Relaxed structures: amorphous Fe61Si20Zr10Ta9

A learned potential made each cell by melting and quenching, and DFT then relaxed it at 0 K.

A cell of the glass, with its volume free (Fe60Si20Ta8Zr10), relaxed in r2SCAN:
98
Lattice="10.9625 0 0 0 10.9625 0 0 0 10.9625" pbc="T T T"
Si 2.055 6.762 0.032
Fe 9.603 4.381 0.099
Fe 4.759 7.202 0.11
Fe 9.771 9.26 0.106
Ta 3.34 0.619 0.158
Zr 7.054 5.209 0.522
Fe 6.414 0.638 0.618
Si 8.903 0.584 0.584
Fe 0.659 10.804 0.569
Fe 3.572 5.031 0.781
Fe 10.517 2.322 0.891
Ta 5.217 2.783 1.101
Fe 9.235 6.997 1.315
Fe 0.567 8.228 1.344
Fe 0.57 5.512 1.442
Fe 2.223 3.021 1.503
Fe 8.097 2.676 1.577
Fe 7.82 9.691 1.555
Si 2.473 9.696 1.899
Zr 5.236 9.274 2.04
Si 5.195 6.297 2.279
Fe 10.135 0.454 2.572
Fe 1.681 0.882 2.611
Fe 4.169 0.906 2.661
Ta 9.34 4.659 2.674
Fe 6.504 4.037 2.821
Zr 2.635 7.014 2.887
Si 9.573 8.956 2.851
Ta 6.981 0.863 3.007
Si 3.866 4.293 3.093
Si 0.177 2.728 3.182
Fe 10.593 6.895 3.366
Zr 7.565 7.044 3.356
Fe 1.072 4.902 3.753
Fe 7.459 9.562 3.925
Fe 2.364 2.79 3.999
Fe 3.373 9.442 4.091
Fe 5.086 7.93 4.367
Zr 0.861 9.444 4.362
Ta 8.808 2.496 4.485
Fe 5.319 5.584 4.584
Fe 5.357 10.63 4.705
Si 3.07 0.67 4.754
Si 7.464 4.675 4.755
Si 9.391 10.882 4.779
Zr 5.276 2.634 4.881
Fe 0.513 1.187 5.063
Fe 9.605 5.49 5.233
Si 0.673 6.677 5.51
Ta 9.315 8.335 5.61
Fe 0.191 3.542 5.706
Fe 7.277 0.487 5.832
Zr 3.007 4.92 5.784
Fe 2.753 7.778 5.897
Si 6.64 8.818 5.984
Fe 2.534 2.27 6.284
Fe 7.394 6.449 6.313
Fe 4.302 9.394 6.517
Fe 5.039 6.987 6.622
Fe 2.129 10.558 6.727
Fe 4.587 0.851 6.833
Fe 9.427 1.82 6.842
Fe 8.316 4.022 6.839
Si 5.806 4.688 6.83
Fe 10.491 10.532 6.872
Fe 0.57 8.404 7.225
Fe 6.686 2.292 7.385
Fe 9.697 6.484 7.471
Si 0.691 1.49 7.58
Fe 4.34 3.12 7.709
Si 8.357 0.144 7.908
Fe 6.209 10.304 7.932
Fe 1.136 6.13 8.031
Fe 7.582 8.041 8.09
Si 2.085 3.753 8.153
Si 2.663 8.423 8.215
Zr 10.392 3.832 8.52
Fe 2.881 1.469 8.558
Si 9.706 9.026 8.605
Fe 5.002 8.235 8.746
Fe 3.849 10.375 8.724
Fe 6.229 6.263 8.799
Fe 8.24 5.207 8.947
Zr 3.693 5.792 8.92
Fe 1.401 10.594 9.098
Fe 10.145 0.685 9.388
Fe 5.328 1.377 9.414
Si 5.661 3.884 9.517
Zr 7.929 2.4 9.803
Fe 0.81 8.49 9.776
Fe 7.771 10.252 9.905
Fe 1.139 2.06 10.099
Ta 10.308 6.567 10.106
Fe 3.433 3.178 10.162
Fe 1.374 4.539 10.362
Si 5.411 9.893 10.353
Fe 3.066 8.918 10.644
Ta 7.304 7.949 10.692

A cell of the glass, with its volume free (Fe62Si20Ta10Zr10), relaxed in r2SCAN:
102
Lattice="11.1272 0 0 0 11.1272 0 0 0 11.1272" pbc="T T T"
Fe 7.309 7.109 0.049
Fe 5.778 9.06 0.031
Si 9.97 1.078 0.139
Si 5.21 0.27 0.427
Fe 0.057 3.225 0.384
Zr 2.889 9.591 0.4
Zr 8.108 10.067 0.576
Fe 5.448 2.798 0.817
Fe 8.923 5.346 0.891
Zr 3.147 4.938 1.02
Fe 10.903 9.782 1.006
Fe 9.967 7.532 1.113
Fe 8.206 3.063 1.235
Fe 0.879 0.882 1.289
Fe 1.71 7.263 1.374
Si 4.597 7.451 1.429
Ta 6.271 5.261 1.856
Fe 6.81 1.062 2.066
Si 1.733 2.933 2.071
Fe 3.56 0.771 2.203
Ta 0.175 5.223 2.331
Fe 7.298 7.782 2.297
Ta 5.352 9.808 2.592
Fe 1.294 10.206 2.706
Zr 9.709 0.969 2.882
Fe 3.172 8.66 2.975
Fe 9.777 9.108 3.101
Ta 4.215 3.244 3.242
Fe 8.828 4.488 3.214
Si 7.773 10.191 3.161
Si 6.957 3.067 3.349
Fe 2.89 6.204 3.332
Si 9.254 6.829 3.492
Ta 0.761 7.829 3.678
Fe 5.166 7.15 3.761
Ta 1.555 1.472 4.098
Fe 1.863 4.218 4.147
Si 10.651 3.191 4.188
Si 4.256 0.829 4.37
Fe 6.616 5.314 4.442
Fe 10.635 5.416 4.812
Fe 2.633 10.21 4.758
Si 0.169 10.388 4.823
Ta 7.35 8.274 4.898
Zr 6.979 0.753 4.963
Fe 4.951 9.643 5.1
Si 3.243 7.839 5.158
Fe 9.029 10.209 5.221
Fe 5.673 2.993 5.451
Fe 8.469 3.339 5.454
Fe 10.096 1.275 5.63
Ta 4.106 5.246 5.583
Fe 10.216 8.086 5.572
Fe 3.171 2.789 5.846
Fe 1.469 6.256 5.831
Fe 8.475 6.086 5.867
Fe 1.356 8.894 6.346
Fe 1.641 0.691 6.448
Fe 5.313 7.443 6.35
Zr 0.704 3.544 6.681
Si 6.722 4.716 6.864
Si 10.499 6.196 7.006
Zr 4.616 0.723 7.059
Fe 3.59 9.457 7.068
Fe 6.469 9.492 7.119
Si 8.304 11.081 7.17
Fe 3.045 7.104 7.441
Fe 8.842 8.689 7.427
Fe 10.777 10.569 7.428
Fe 4.925 3.426 7.688
Fe 8.994 4.413 7.659
Si 9.887 2.062 7.814
Ta 7.283 2.215 7.811
Fe 2.865 4.745 7.775
Fe 7.119 6.904 7.821
Fe 0.029 8.271 8.129
Fe 2.83 2.352 8.297
Fe 4.962 5.785 8.268
Si 2.198 0.075 8.612
Fe 1.013 6.158 8.646
Fe 2.198 8.898 8.926
Ta 4.869 8.268 8.995
Fe 6.651 10.925 9.148
Fe 9.15 0.31 9.266
Si 10.778 4.201 9.252
Fe 0.497 1.774 9.406
Si 7.45 8.694 9.356
Si 5.304 1.913 9.538
Zr 9.341 6.549 9.479
Fe 4.311 10.726 9.452
Fe 1.836 4.043 9.759
Fe 4.197 4.05 9.926
Zr 6.953 4.369 9.9
Fe 9.714 9.199 9.867
Fe 9.101 2.89 9.963
Fe 2.871 6.635 10.009
Fe 0.474 10.525 9.998
Si 0.634 8.019 10.499
Fe 5.16 6.192 10.63
Fe 7.378 1.499 10.762
Zr 2.863 1.721 10.918
Fe 0.429 5.704 11.023

A cell of the glass, with its volume free (Fe60Si20Ta8Zr10), relaxed in r2SCAN:
98
Lattice="10.9744 0 0 0 10.9744 0 0 0 10.9744" pbc="T T T"
Zr 8.866 0.532 0.029
Fe 1.094 8.273 0.196
Si 7.175 7.311 0.28
Si 6.025 1.464 0.596
Fe 1.315 5.97 0.715
Si 2.542 0.781 0.774
Fe 9.712 7.244 0.77
Fe 3.896 2.573 0.863
Zr 1.399 3.211 1.058
Fe 5.847 3.804 1.146
Fe 8.012 4.992 1.151
Fe 9.712 2.763 1.358
Fe 10.453 9.577 1.41
Fe 5.6 6.14 1.526
Fe 4.383 10.687 1.541
Ta 3.377 7.591 1.621
Si 8.152 9.221 1.562
Si 0.307 0.696 1.752
Fe 1.971 9.787 1.892
Fe 5.899 8.529 2.146
Fe 7.491 2.318 2.159
Fe 6.625 10.895 2.348
Si 0.657 7.674 2.412
Fe 3.862 4.791 2.479
Zr 10.447 5.249 2.689
Fe 7.698 6.856 2.658
Zr 4.864 2.084 3.307
Fe 9.459 8.243 3.329
Zr 9.103 0.33 3.364
Fe 0.171 2.347 3.39
Ta 6.675 4.528 3.522
Fe 2.221 6.112 3.611
Fe 4.317 9.764 3.632
Si 9.009 3.172 3.72
Si 2.116 3.715 3.848
Fe 0.31 9.833 3.779
Zr 2.218 0.717 3.852
Fe 5.147 6.983 3.899
Si 2.314 8.586 3.97
Fe 7.139 1.795 4.55
Fe 8.801 5.575 4.744
Fe 4.161 4.9 4.898
Fe 7.654 7.768 4.908
Ta 6.474 10.181 4.937
Fe 10.931 3.926 5.114
Zr 0.127 7.131 5.168
Fe 10.811 1.17 5.502
Fe 9.659 9.506 5.594
Fe 4.428 0.821 5.75
Fe 3.135 7.21 5.734
Fe 3.059 2.907 5.893
Fe 5.551 3.195 5.915
Si 6.337 5.444 5.892
Si 4.053 9.475 6.01
Fe 1.932 5.019 6.093
Si 8.603 0.535 6.175
Fe 5.582 7.69 6.227
Ta 8.467 3.433 6.251
Ta 1.438 9.565 6.313
Si 1.863 1.153 6.785
Fe 6.59 1.334 6.92
Fe 7.694 9.168 7.002
Si 10.753 5.286 7.129
Zr 8.292 6.423 7.342
Fe 0.206 2.823 7.372
Fe 1.595 6.933 7.555
Fe 10.226 8.341 7.67
Fe 4.323 2.057 7.832
Zr 4.233 5.405 7.839
Fe 5.436 10.304 7.803
Ta 10.64 0.133 8.07
Fe 3.753 8.324 8.096
Fe 6.738 3.736 8.158
Fe 8.753 1.941 8.341
Fe 2.977 10.701 8.269
Si 6.119 7.725 8.515
Si 7.919 10.713 8.599
Fe 9.478 4.189 8.698
Fe 1.354 8.955 8.866
Ta 1.398 4.528 9.13
Fe 2.115 1.931 9.184
Fe 6.479 1.381 9.278
Fe 8.31 8.398 9.345
Fe 10.819 6.745 9.401
Si 10.701 2.353 9.822
Fe 5.048 3.177 9.827
Si 2.504 7.005 9.78
Fe 8.473 5.907 9.897
Fe 4.208 0.792 10.049
Si 10.282 9.201 10.028
Fe 6.195 5.358 10.067
Fe 4.8 7.399 10.387
Fe 0.915 10.893 10.418
Fe 7.816 3.233 10.511
Fe 3.196 9.466 10.544
Zr 6.108 9.816 10.586
Si 10.304 4.773 10.935
Ta 3.676 5.017 10.923

A cell of the glass, with its volume free (Fe62Si20Ta10Zr10), relaxed in r2SCAN:
102
Lattice="11.1259 0 0 0 11.1259 0 0 0 11.1259" pbc="T T T"
Si 1.847 9.711 0.229
Fe 2.332 3.209 0.311
Si 0.231 4.603 0.259
Ta 5.669 8.685 0.287
Ta 0.201 7.382 0.435
Fe 9.793 2.765 0.682
Fe 8.734 8.406 0.846
Fe 2.167 5.743 1.019
Si 4.599 6.341 1.002
Zr 7.213 3.986 1.062
Zr 0.712 0.915 1.221
Fe 9.122 11.02 1.248
Fe 5.401 1.666 1.269
Fe 6.761 10.745 1.311
Fe 7.112 6.729 1.621
Fe 4.085 4.107 1.66
Fe 2.867 8.117 1.712
Fe 9.788 5.644 1.839
Fe 0.054 9.391 1.897
Si 7.705 1.583 2.211
Fe 4.558 10.217 2.285
Fe 2.217 10.321 2.591
Ta 3.358 1.803 2.733
Fe 7.176 9.02 2.783
Si 9.599 3.576 2.868
Zr 1.195 3.879 2.925
Fe 4.96 7.815 2.87
Fe 9.987 1.243 3.106
Fe 5.522 5.434 3.101
Si 3.099 6.15 3.178
Fe 5.901 3.078 3.277
Fe 8.987 7.271 3.377
Zr 0.583 7.254 3.481
Si 9.593 9.649 3.48
Fe 5.744 0.64 3.659
Fe 7.954 5.06 3.749
Fe 7.878 11.08 4.004
Si 1.146 1.007 4.05
Fe 3.773 4.162 4.241
Fe 3.045 8.613 4.209
Fe 8.108 2.645 4.284
Si 6.685 7.031 4.366
Fe 0.722 9.786 4.385
Fe 10.277 5.174 4.632
Fe 3.383 11.074 4.602
Fe 10.732 2.776 4.919
Si 4.64 2.132 5.044
Ta 5.6 9.447 4.965
Fe 8.107 8.836 5.152
Fe 1.722 5.599 5.25
Fe 4.305 6.751 5.25
Zr 9.897 0.393 5.703
Si 7.046 1.382 5.833
Zr 6.18 4.483 5.801
Ta 2.221 2.503 5.868
Fe 8.516 6.465 5.856
Si 1.453 8.027 6.034
Fe 10.312 8.826 6.072
Fe 4.906 0.354 6.425
Si 3.531 4.75 6.482
Si 0.389 4.148 6.598
Zr 8.884 3.619 6.839
Fe 6.089 7.463 6.766
Fe 3.723 8.981 6.805
Zr 1.726 10.747 6.839
Fe 7.676 10.437 6.866
Ta 10.751 6.519 7.344
Fe 4.472 2.698 7.407
Fe 8.433 8.273 7.646
Fe 11.113 1.902 7.774
Ta 2.805 6.82 7.86
Si 7.413 5.906 7.992
Fe 8.868 1.084 8.162
Fe 2.131 4.24 8.333
Fe 4.96 5.121 8.25
Ta 5.756 9.585 8.261
Fe 10.246 10.248 8.273
Ta 6.488 1.327 8.364
Fe 3.975 0.438 8.605
Si 2.305 1.948 8.644
Fe 6.874 3.794 8.949
Fe 10.849 4.378 8.875
Fe 1.009 8.659 8.992
Fe 4.848 7.37 9.222
Fe 3.312 9.476 9.332
Fe 1.182 0.045 9.55
Fe 9.854 7.963 9.455
Si 8.997 2.984 9.559
Fe 1.052 6.059 9.623
Fe 7.245 7.718 9.707
Ta 8.017 10.158 9.907
Fe 0.494 2.52 10.117
Si 9.981 0.827 10.216
Zr 4.701 2.94 10.176
Fe 3.499 5.326 10.189
Zr 8.977 5.683 10.318
Fe 6.102 5.628 10.418
Si 5.49 0.108 10.463
Si 2.746 7.536 10.507
Fe 10.613 9.813 10.779
Fe 7.545 1.556 10.852
Fe 3.102 0.741 11.05
